Relaxed structures from a DFT study of In on C's site at the intrinsic stacking fault on (111) in C (Fd-3m)

They can include metastable forms, forms that only their symmetry keeps from distorting, and reference structures, such as a clean host or a free molecule. Many lattices were held, and may come from another functional. Learned potentials proposed many of the starting structures, and made any amorphous part.

A periodic cell with the fault and a point defect at one site (263 C and 1 In atoms, charge -1), relaxed in r2SCAN:
264
Lattice="7.5537 -4.3611 0 0 8.7223 0 0 0 22.6721" pbc="T T T"
C 3.777 -2.181 1.509
C 6.295 -2.181 1.51
C 0.001 0 1.509
C 2.518 0 1.509
C 5.036 0 1.509
C 1.26 2.18 1.509
C 3.778 2.18 1.51
C 6.296 2.18 1.509
C 0.001 4.36 1.509
C 2.519 4.36 1.509
C 5.037 4.361 1.509
C 1.26 6.541 1.51
C 5.036 -2.908 2.022
C 1.26 -0.727 2.022
C 3.777 -0.727 2.02
C 6.295 -0.727 2.022
C 0.001 1.453 2.022
C 2.519 1.453 2.022
C 5.037 1.454 2.022
C 1.26 3.633 2.021
C 3.778 3.635 2.022
C 6.296 3.634 2.021
C 0.001 5.814 2.022
C 2.519 5.814 2.022
C 5.035 -2.907 3.559
C 1.26 -0.728 3.559
C 3.777 -0.727 3.556
C 6.294 -0.727 3.559
C 0 1.454 3.559
C 2.519 1.454 3.559
C 5.038 1.454 3.559
C 1.26 3.633 3.556
C 3.779 3.635 3.559
C 6.296 3.634 3.556
C 0.001 5.813 3.559
C 2.519 5.813 3.559
C 6.294 -3.634 4.07
C 2.519 -1.455 4.07
C 5.033 -1.452 4.069
C 1.26 0.726 4.072
C 3.779 0.727 4.07
C 6.296 0.726 4.073
C 0 2.908 4.07
C 2.52 2.908 4.07
C 5.04 2.909 4.069
C 1.26 5.084 4.069
C 3.778 5.088 4.073
C 0 7.267 4.07
C 6.293 -3.633 5.606
C 5.032 -1.451 5.605
C 7.552 -1.452 5.606
C 1.26 0.726 5.609
C 3.781 0.728 5.606
C 6.296 0.726 5.613
C 2.521 2.909 5.606
C 5.042 2.91 5.605
C 1.26 5.082 5.605
C 3.778 5.088 5.613
C 0.001 7.265 5.606
C 2.519 7.265 5.606
C 3.776 -2.18 6.125
C 6.285 -2.175 6.111
C 2.523 -0.003 6.117
C 5.035 0.001 6.125
C 1.26 2.184 6.117
C 3.788 2.186 6.111
C 6.297 2.181 6.125
C 0.001 4.359 6.125
C 2.519 4.359 6.125
C 5.038 4.362 6.125
C 7.551 4.358 6.117
C 1.26 6.529 6.111
C 6.28 -2.172 7.639
C 2.526 -0.004 7.649
C 1.26 2.188 7.649
C 3.794 2.189 7.639
C 7.548 4.357 7.649
C 1.26 6.523 7.639
C 5.036 0.002 7.669
C 6.298 2.18 7.669
C 0 4.358 7.669
C 2.52 4.359 7.669
C 5.038 4.363 7.669
C 3.775 6.541 7.669
C 7.522 -2.889 8.134
C 2.551 1.472 8.134
C 1.26 7.957 8.134
C 5.033 -2.904 8.178
C 3.777 -0.726 8.185
C 6.291 -0.726 8.178
C 5.041 1.457 8.178
C 1.26 3.632 8.185
C 3.783 3.635 8.178
C 6.297 3.635 8.185
C 0.003 5.809 8.178
C 2.518 5.809 8.178
C 7.538 -2.898 9.647
C 2.536 1.463 9.647
C 1.26 7.975 9.647
C 5.035 -2.904 9.726
C 3.775 -0.725 9.738
C 6.292 -0.727 9.726
C 5.039 1.457 9.726
C 1.26 3.63 9.738
C 3.782 3.634 9.726
C 6.299 3.636 9.738
C 0.003 5.811 9.726
C 2.517 5.811 9.726
C 1.26 0.726 9.895
C 6.292 -3.625 10.246
C 7.544 -1.455 10.246
C 3.782 0.737 10.246
C 6.296 0.727 10.245
C 2.53 2.905 10.246
C 3.778 5.088 10.245
C 0.008 7.26 10.246
C 2.512 7.26 10.246
C 5.031 -1.45 10.252
C 5.043 2.911 10.252
C 1.26 5.08 10.252
C 5.021 -1.444 11.826
C 7.492 -1.411 11.846
In 1.26 0.727 11.794
C 6.296 0.727 11.819
C 3.846 0.759 11.846
C 7.549 2.831 11.846
C 5.053 2.917 11.826
C 2.582 2.95 11.846
C 1.26 5.069 11.826
C 3.778 5.088 11.819
C 6.227 5.12 11.846
C 2.525 7.193 11.846
C 6.264 -0.681 12.34
C 7.531 1.403 12.34
C 5.092 1.458 12.34
C 3.809 3.68 12.34
C 2.543 5.764 12.34
C 4.981 5.819 12.34
C 3.775 -0.725 12.356
C 1.26 3.63 12.356
C 6.299 3.636 12.356
C 7.266 -2.741 12.479
C 2.807 1.62 12.48
C 1.26 7.662 12.479
C 3.774 -0.724 13.925
C 6.286 -0.713 13.92
C 7.548 1.438 13.921
C 5.054 1.456 13.92
C 1.26 3.629 13.925
C 3.788 3.648 13.921
C 6.3 3.637 13.925
C 2.526 5.799 13.92
C 5.02 5.817 13.92
C 7.497 -2.874 13.955
C 2.577 1.487 13.956
C 1.26 7.929 13.955
C 5.032 -1.451 14.437
C 1.26 0.727 14.439
C 6.296 0.727 14.445
C 5.042 2.91 14.437
C 1.26 5.082 14.437
C 3.778 5.088 14.445
C 7.543 -1.438 14.462
C 3.797 0.729 14.462
C 2.531 2.923 14.462
C 7.548 2.889 14.462
C 6.277 5.091 14.462
C 2.526 7.251 14.462
C 5.037 -1.454 15.982
C 7.552 -1.444 15.99
C 1.26 0.727 15.974
C 3.788 0.724 15.99
C 6.296 0.727 15.986
C 2.522 2.917 15.99
C 5.037 2.907 15.982
C 7.548 2.9 15.99
C 1.26 5.087 15.982
C 3.778 5.088 15.986
C 6.286 5.085 15.99
C 2.527 7.261 15.99
C 3.781 -2.183 16.502
C 6.294 -2.179 16.498
C 2.522 -0.002 16.494
C 5.04 -0.002 16.502
C 1.26 2.183 16.494
C 3.78 2.182 16.498
C 6.293 2.178 16.502
C 0.001 4.365 16.502
C 2.52 4.365 16.502
C 5.034 4.359 16.502
C 7.552 4.359 16.494
C 1.26 6.539 16.498
C 3.78 -2.182 18.037
C 6.295 -2.18 18.035
C 0.001 0 18.032
C 2.52 0 18.032
C 5.039 -0.002 18.037
C 1.26 2.181 18.032
C 3.779 2.181 18.035
C 6.294 2.179 18.037
C 0.002 4.363 18.037
C 2.519 4.363 18.037
C 5.035 4.36 18.037
C 1.26 6.541 18.035
C 5.037 -2.908 18.549
C 1.26 -0.727 18.545
C 3.779 -0.727 18.547
C 6.297 -0.727 18.549
C 0.001 1.454 18.545
C 2.519 1.454 18.545
C 5.037 1.453 18.549
C 1.26 3.635 18.547
C 3.777 3.634 18.549
C 6.295 3.634 18.547
C 0.001 5.815 18.549
C 2.52 5.815 18.549
C 5.037 -2.908 20.085
C 1.26 -0.727 20.083
C 3.778 -0.727 20.084
C 6.297 -0.727 20.085
C 0.001 1.453 20.083
C 2.519 1.453 20.083
C 5.037 1.453 20.085
C 1.26 3.634 20.084
C 3.778 3.634 20.085
C 6.296 3.634 20.084
C 0.001 5.815 20.085
C 2.519 5.815 20.085
C 6.296 -3.635 20.596
C 2.519 -1.454 20.596
C 5.037 -1.454 20.596
C 1.26 0.727 20.595
C 3.778 0.727 20.596
C 6.296 0.727 20.596
C 0.001 2.907 20.596
C 2.519 2.907 20.596
C 5.037 2.907 20.596
C 1.26 5.088 20.596
C 3.778 5.088 20.596
C 0.001 7.269 20.596
C 6.296 -3.634 22.132
C 2.519 -1.454 22.132
C 5.037 -1.454 22.132
C 1.26 0.727 22.132
C 3.778 0.727 22.132
C 6.296 0.727 22.132
C 0.001 2.907 22.132
C 2.519 2.907 22.132
C 5.037 2.907 22.132
C 1.26 5.088 22.132
C 3.778 5.088 22.132
C 0.001 7.269 22.132
C 3.778 -2.181 22.644
C 6.296 -2.181 22.645
C 0.001 0 22.644
C 2.519 0 22.644
C 5.037 0 22.644
C 1.26 2.18 22.644
C 3.778 2.18 22.645
C 6.296 2.18 22.645
C 0.001 4.361 22.645
C 2.519 4.361 22.645
C 5.037 4.361 22.645
C 1.26 6.541 22.645

A periodic cell with the fault and a point defect at one site (263 C and 1 In atoms, charge -1), relaxed in r2SCAN:
264
Lattice="7.5537 -4.3611 0 0 8.7223 0 0 0 22.6721" pbc="T T T"
C 3.777 -2.181 1.506
C 6.295 -2.181 1.507
C 0.001 0 1.506
C 2.518 0 1.506
C 5.036 0 1.506
C 1.259 2.18 1.506
C 3.777 2.18 1.507
C 6.296 2.18 1.506
C 0 4.361 1.506
C 2.518 4.361 1.506
C 5.037 4.361 1.506
C 1.26 6.542 1.507
C 5.036 -2.908 2.019
C 1.26 -0.727 2.02
C 3.776 -0.726 2.017
C 6.295 -0.727 2.019
C 0.001 1.453 2.02
C 2.518 1.453 2.02
C 5.037 1.454 2.019
C 1.259 3.633 2.017
C 3.778 3.634 2.019
C 6.297 3.635 2.017
C 0 5.814 2.019
C 2.519 5.814 2.019
C 5.035 -2.907 3.555
C 1.26 -0.727 3.558
C 3.775 -0.726 3.552
C 6.294 -0.726 3.555
C 0.001 1.453 3.558
C 2.518 1.453 3.558
C 5.038 1.454 3.555
C 1.26 3.632 3.551
C 3.779 3.635 3.555
C 6.298 3.635 3.552
C 0.001 5.813 3.555
C 2.518 5.813 3.555
C 6.295 -3.634 4.068
C 2.518 -1.454 4.068
C 5.03 -1.45 4.063
C 1.26 0.727 4.074
C 3.778 0.727 4.068
C 6.295 0.727 4.069
C 0.001 2.907 4.068
C 2.519 2.907 4.068
C 5.042 2.911 4.063
C 1.26 5.081 4.063
C 3.777 5.088 4.069
C 0.001 7.268 4.068
C 6.293 -3.631 5.604
C 7.551 -1.453 5.604
C 5.027 -1.448 5.594
C 1.26 0.727 5.616
C 3.78 0.73 5.604
C 6.295 0.727 5.607
C 2.522 2.908 5.604
C 5.046 2.913 5.594
C 1.26 5.077 5.594
C 3.777 5.088 5.607
C 0.002 7.265 5.604
C 2.517 7.265 5.604
C 6.276 -2.169 6.098
C 2.52 -0.001 6.126
C 5.034 0.003 6.119
C 1.26 2.183 6.126
C 3.797 2.192 6.098
C 6.3 2.181 6.119
C -0.001 4.357 6.119
C 2.52 4.357 6.118
C 5.039 4.364 6.119
C 7.553 4.36 6.126
C 1.26 6.519 6.098
C 3.773 6.543 6.119
C 6.266 -2.164 7.616
C 3.806 2.197 7.616
C 1.26 6.509 7.616
C 2.526 -0.004 7.667
C 5.035 0.006 7.662
C 7.549 -0.004 7.662
C 1.26 2.19 7.667
C 6.301 2.178 7.662
C 2.523 4.357 7.662
C 5.037 4.367 7.662
C 7.547 4.357 7.667
C 3.772 6.54 7.662
C 7.495 -2.873 8.144
C 2.577 1.488 8.144
C 1.26 7.928 8.145
C 3.778 -0.727 8.182
C 6.283 -0.717 8.172
C 7.552 1.438 8.172
C 5.051 1.46 8.172
C 1.26 3.635 8.182
C 3.79 3.644 8.172
C 6.295 3.634 8.182
C 2.52 5.8 8.172
C 5.022 5.821 8.172
C 7.272 -2.744 9.614
C 2.8 1.617 9.614
C 1.26 7.67 9.614
C 3.774 -0.725 9.727
C 6.262 -0.685 9.735
C 7.535 1.404 9.735
C 5.089 1.462 9.735
C 1.26 3.63 9.727
C 6.299 3.636 9.727
C 3.811 3.676 9.735
C 2.538 5.766 9.735
C 4.984 5.823 9.735
C 7.49 -1.41 10.233
C 6.295 0.727 10.247
C 3.847 0.761 10.233
C 7.549 2.831 10.233
C 2.582 2.951 10.233
C 3.777 5.088 10.247
C 6.226 5.122 10.233
C 2.524 7.192 10.233
C 5.02 -1.444 10.251
In 1.259 0.727 10.267
C 5.053 2.917 10.251
C 1.26 5.069 10.251
C 6.292 -3.625 11.833
C 5.032 -1.451 11.825
C 7.545 -1.455 11.833
C 3.781 0.736 11.833
C 6.296 0.727 11.825
C 2.528 2.906 11.833
C 5.041 2.91 11.825
C 1.26 5.083 11.825
C 3.778 5.088 11.825
C 0.007 7.261 11.833
C 2.513 7.261 11.833
C 1.26 0.727 12.156
C 3.776 -0.725 12.344
C 1.26 3.632 12.344
C 6.297 3.636 12.344
C 5.034 -2.906 12.352
C 7.543 -2.901 12.432
C 6.293 -0.725 12.352
C 2.53 1.461 12.432
C 5.039 1.455 12.352
C 3.78 3.636 12.352
C 0 5.812 12.352
C 2.519 5.812 12.352
C 1.26 7.982 12.432
C 5.031 -2.905 13.922
C 3.773 -0.724 13.921
C 6.291 -0.723 13.922
C 5.042 1.456 13.922
C 1.26 3.63 13.921
C 3.782 3.638 13.922
C 6.3 3.637 13.921
C 0 5.809 13.922
C 2.519 5.809 13.922
C 7.525 -2.891 13.975
C 2.547 1.471 13.975
C 1.26 7.962 13.975
C 5.032 -1.451 14.438
C 6.295 0.727 14.439
C 5.041 2.91 14.438
C 1.26 5.083 14.438
C 3.777 5.088 14.439
C 7.547 -1.446 14.458
C 1.26 0.727 14.477
C 3.788 0.729 14.458
C 2.526 2.916 14.458
C 7.551 2.897 14.458
C 6.285 5.09 14.457
C 2.522 7.259 14.457
C 5.036 -1.453 15.981
C 1.26 0.727 15.997
C 3.785 0.724 15.99
C 6.295 0.727 15.982
C -0.001 2.915 15.99
C 2.52 2.915 15.99
C 5.037 2.908 15.981
C 7.548 2.903 15.99
C 1.26 5.087 15.981
C 3.778 5.088 15.982
C 6.288 5.085 15.99
C 2.525 7.264 15.99
C 3.78 -2.182 16.499
C 6.294 -2.179 16.497
C 2.522 -0.002 16.501
C 5.039 -0.001 16.499
C 1.26 2.184 16.501
C 3.779 2.182 16.497
C 6.293 2.179 16.499
C 0 4.364 16.499
C 2.519 4.364 16.499
C 5.034 4.36 16.499
C 7.551 4.359 16.501
C 1.26 6.54 16.497
C 3.779 -2.182 18.035
C 6.295 -2.18 18.034
C 2.52 -0.001 18.035
C 5.038 -0.001 18.035
C 1.26 2.183 18.035
C 3.778 2.181 18.034
C 6.294 2.179 18.035
C 0.001 4.363 18.035
C 2.519 4.363 18.035
C 5.035 4.36 18.035
C 7.553 4.36 18.035
C 1.26 6.541 18.034
C 5.037 -2.908 18.547
C 1.26 -0.728 18.546
C 3.779 -0.728 18.547
C 6.296 -0.727 18.547
C 0 1.454 18.546
C 2.519 1.454 18.546
C 5.036 1.453 18.547
C 1.26 3.636 18.547
C 3.777 3.634 18.547
C 6.294 3.633 18.547
C 0 5.815 18.547
C 2.519 5.815 18.547
C 5.037 -2.908 20.083
C 1.26 -0.727 20.082
C 3.778 -0.727 20.083
C 6.296 -0.727 20.083
C 0 1.454 20.082
C 2.519 1.454 20.082
C 5.036 1.453 20.083
C 1.26 3.635 20.083
C 3.777 3.634 20.083
C 6.295 3.634 20.083
C 0.001 5.815 20.083
C 2.519 5.815 20.083
C 6.295 -3.635 20.595
C 2.519 -1.454 20.595
C 5.037 -1.454 20.595
C 1.26 0.727 20.594
C 3.778 0.726 20.595
C 6.295 0.727 20.595
C 0.001 2.907 20.595
C 2.518 2.907 20.595
C 5.036 2.907 20.595
C 1.26 5.088 20.595
C 3.778 5.088 20.595
C 0 7.268 20.595
C 6.295 -3.634 22.131
C 2.518 -1.454 22.131
C 5.037 -1.454 22.131
C 1.259 0.727 22.13
C 3.777 0.727 22.131
C 6.295 0.727 22.13
C 0.001 2.907 22.131
C 2.518 2.907 22.131
C 5.036 2.907 22.131
C 1.259 5.088 22.131
C 3.777 5.088 22.13
C 0.001 7.269 22.131
C 3.777 -2.181 22.642
C 6.295 -2.181 22.643
C 0.001 0 22.642
C 2.518 0 22.642
C 5.036 0 22.643
C 1.259 2.18 22.642
C 3.777 2.18 22.643
C 6.295 2.18 22.643
C 0 4.361 22.643
C 2.518 4.361 22.643
C 5.036 4.361 22.643
C 1.259 6.542 22.643

A periodic cell with the fault and a point defect at one site (263 C and 1 In atoms, charge -1), relaxed in r2SCAN:
264
Lattice="7.5537 -4.3611 0 0 8.7223 0 0 0 22.6721" pbc="T T T"
C 6.294 -2.18 1.502
C 0.001 0.001 1.5
C 2.518 0 1.503
C 5.035 0.001 1.5
C 7.553 0.001 1.502
C 1.259 2.181 1.503
C 3.777 2.181 1.503
C 6.296 2.181 1.502
C 2.518 4.36 1.5
C 5.037 4.362 1.502
C 1.259 6.541 1.502
C 3.777 6.541 1.502
C 5.036 -2.907 2.016
C 7.553 -2.907 2.014
C 3.777 -0.728 2.013
C 6.292 -0.725 2.012
C 2.518 1.454 2.016
C 5.037 1.454 2.014
C 1.258 3.635 2.014
C 3.778 3.635 2.013
C 6.298 3.636 2.012
C 0 5.815 2.016
C 2.518 5.811 2.012
C 1.259 7.994 2.013
C 7.551 -2.906 3.55
C 3.778 -0.73 3.55
C 6.291 -0.724 3.547
C 5.039 1.455 3.55
C 1.257 3.637 3.55
C 3.78 3.636 3.55
C 6.3 3.637 3.547
C 2.518 5.81 3.547
C 1.259 7.992 3.55
C 5.036 -2.907 3.555
C 2.518 1.454 3.554
C 0 5.815 3.555
C 6.295 -3.633 4.067
C 5.035 -1.454 4.067
C 7.544 -1.448 4.054
C 1.255 0.725 4.061
C 3.781 0.725 4.062
C 6.295 0.728 4.067
C 2.518 2.912 4.062
C 5.047 2.914 4.054
C 1.259 5.088 4.067
C 3.778 5.087 4.067
C 0.001 7.268 4.067
C 2.518 7.257 4.054
C 6.295 -3.633 5.611
C 5.036 -1.455 5.611
C 7.539 -1.445 5.582
C 1.252 0.722 5.594
C 3.785 0.722 5.594
C 6.296 0.728 5.611
C 2.518 2.916 5.594
C 5.051 2.916 5.582
C 1.258 5.088 5.611
C 3.779 5.088 5.61
C 0.001 7.267 5.61
C 2.519 7.251 5.582
C 6.294 -2.179 6.122
C 2.518 -0.039 6.078
C 5.04 -0.002 6.124
C 7.552 0.001 6.121
C 1.226 2.2 6.078
C 3.811 2.2 6.078
C 6.297 2.182 6.121
C 2.518 4.365 6.124
C 5.038 4.362 6.121
C 7.551 4.359 6.124
C 1.26 6.54 6.122
C 3.777 6.54 6.121
C 2.518 -0.017 7.594
C 1.245 2.189 7.594
C 3.792 2.189 7.595
C 3.779 -2.177 7.671
C 6.298 -2.183 7.672
C 5.043 -0.003 7.674
C 6.293 2.178 7.671
C 0.004 4.361 7.672
C 2.519 4.368 7.674
C 5.033 4.361 7.672
C 7.548 4.358 7.674
C 1.258 6.545 7.672
C 2.519 1.454 7.835
C 5.037 -2.907 8.186
C 7.55 -2.916 8.187
C 3.787 -0.726 8.187
C 6.305 -0.732 8.192
C 5.041 1.445 8.187
C 1.265 3.642 8.187
C 3.772 3.642 8.187
C 6.286 3.629 8.192
C 0.001 5.815 8.186
C 2.519 5.826 8.192
C 1.25 7.996 8.187
C 5.036 -2.908 9.737
C 6.311 -0.736 9.743
In 2.519 1.454 9.733
C 6.279 3.625 9.743
C 0.001 5.815 9.737
C 2.519 5.833 9.743
C 7.487 -2.936 9.764
C 3.835 -0.772 9.764
C 5.104 1.426 9.764
C 1.25 3.706 9.764
C 3.787 3.706 9.764
C 1.202 7.951 9.765
C 2.519 -1.451 10.273
C 5.067 -1.5 10.254
C 6.35 0.724 10.254
C 0.003 2.906 10.273
C 5.034 2.906 10.273
C 7.524 2.862 10.254
C 1.235 5.137 10.254
C 3.802 5.137 10.254
C 6.241 5.085 10.254
C 0.967 0.558 10.401
C 4.07 0.558 10.4
C 2.518 3.245 10.4
C 5.047 -1.468 11.836
C 2.518 -1.449 11.842
C 6.313 0.725 11.836
C 0.005 2.905 11.842
C 5.032 2.905 11.842
C 7.544 2.893 11.836
C 1.252 5.104 11.836
C 3.785 5.104 11.836
C 6.278 5.086 11.836
C 1.199 0.692 11.873
C 3.837 0.692 11.873
C 2.518 2.977 11.873
C 5.036 -2.907 12.364
C 7.534 -2.91 12.383
C 3.79 -0.743 12.383
C 6.3 -0.73 12.356
C 2.518 1.453 12.365
C 5.056 1.451 12.383
C 6.29 3.631 12.356
C 1.251 3.653 12.383
C 3.785 3.653 12.383
C 0.001 5.815 12.364
C 2.518 5.82 12.356
C 1.247 7.979 12.383
C 5.036 -2.908 13.927
C 7.545 -2.904 13.933
C 3.779 -0.737 13.933
C 6.294 -0.726 13.924
C 2.518 1.453 13.92
C 5.045 1.457 13.933
C 1.252 3.64 13.933
C 3.785 3.64 13.933
C 6.296 3.635 13.923
C 0 5.815 13.927
C 2.518 5.813 13.924
C 1.258 7.985 13.933
C 5.038 -1.456 14.446
C 7.55 -1.452 14.448
C 1.257 0.725 14.442
C 3.779 0.725 14.442
C 6.298 0.727 14.446
C 2.518 2.909 14.442
C 5.04 2.91 14.448
C 7.553 2.905 14.446
C 1.258 5.09 14.446
C 3.778 5.09 14.446
C 6.293 5.088 14.446
C 2.518 7.264 14.448
C 5.038 -1.455 15.981
C 7.553 -1.453 15.981
C 1.259 0.726 15.977
C 3.778 0.726 15.978
C 6.297 0.726 15.981
C 2.518 2.908 15.978
C 5.037 2.908 15.981
C 7.552 2.906 15.981
C 1.259 5.09 15.981
C 3.777 5.09 15.981
C 6.293 5.087 15.981
C 2.518 7.267 15.981
C 3.778 -2.181 16.494
C 6.295 -2.181 16.494
C 0 0 16.492
C 2.518 0 16.491
C 5.037 0 16.492
C 1.259 2.18 16.491
C 3.777 2.18 16.491
C 6.295 2.18 16.494
C 0.001 4.361 16.494
C 2.518 4.362 16.492
C 5.036 4.361 16.494
C 1.259 6.542 16.494
C 3.777 -2.181 18.029
C 6.295 -2.181 18.029
C 0 0 18.028
C 2.518 0 18.028
C 5.036 0 18.028
C 1.259 2.18 18.028
C 3.777 2.18 18.028
C 6.295 2.18 18.029
C 0 4.361 18.029
C 2.518 4.361 18.028
C 5.036 4.361 18.029
C 1.259 6.542 18.029
C 5.036 -2.908 18.542
C 1.259 -0.727 18.541
C 3.777 -0.727 18.541
C 6.295 -0.727 18.541
C 0 1.454 18.541
C 2.518 1.454 18.54
C 5.036 1.454 18.541
C 1.259 3.634 18.541
C 3.777 3.634 18.541
C 6.295 3.634 18.541
C 0 5.815 18.542
C 2.518 5.815 18.541
C 5.036 -2.907 20.077
C 1.259 -0.727 20.077
C 3.777 -0.727 20.077
C 6.295 -0.727 20.077
C 0 1.454 20.077
C 2.518 1.454 20.076
C 5.036 1.454 20.077
C 1.259 3.634 20.077
C 3.777 3.634 20.077
C 6.295 3.634 20.077
C 0 5.815 20.077
C 2.518 5.815 20.077
C 6.295 -3.634 20.589
C 2.518 -1.454 20.589
C 5.036 -1.454 20.589
C 1.259 0.727 20.589
C 3.777 0.727 20.589
C 6.295 0.727 20.589
C 0 2.907 20.589
C 2.518 2.907 20.589
C 5.036 2.907 20.589
C 1.259 5.088 20.589
C 3.777 5.088 20.589
C 0 7.269 20.589
C 6.295 -3.634 22.125
C 2.518 -1.454 22.126
C 5.036 -1.454 22.125
C 1.259 0.727 22.125
C 3.777 0.727 22.125
C 6.295 0.727 22.125
C 0 2.907 22.126
C 2.518 2.907 22.125
C 5.036 2.907 22.126
C 1.259 5.088 22.125
C 3.777 5.088 22.125
C 0 7.269 22.125
C 3.777 -2.181 22.637
C 6.294 -2.181 22.637
C 0.001 0 22.636
C 2.518 0 22.638
C 5.035 0 22.636
C 1.259 2.18 22.638
C 3.777 2.181 22.638
C 6.295 2.181 22.637
C 0 4.361 22.637
C 2.518 4.361 22.636
C 5.036 4.361 22.637
C 1.259 6.541 22.637
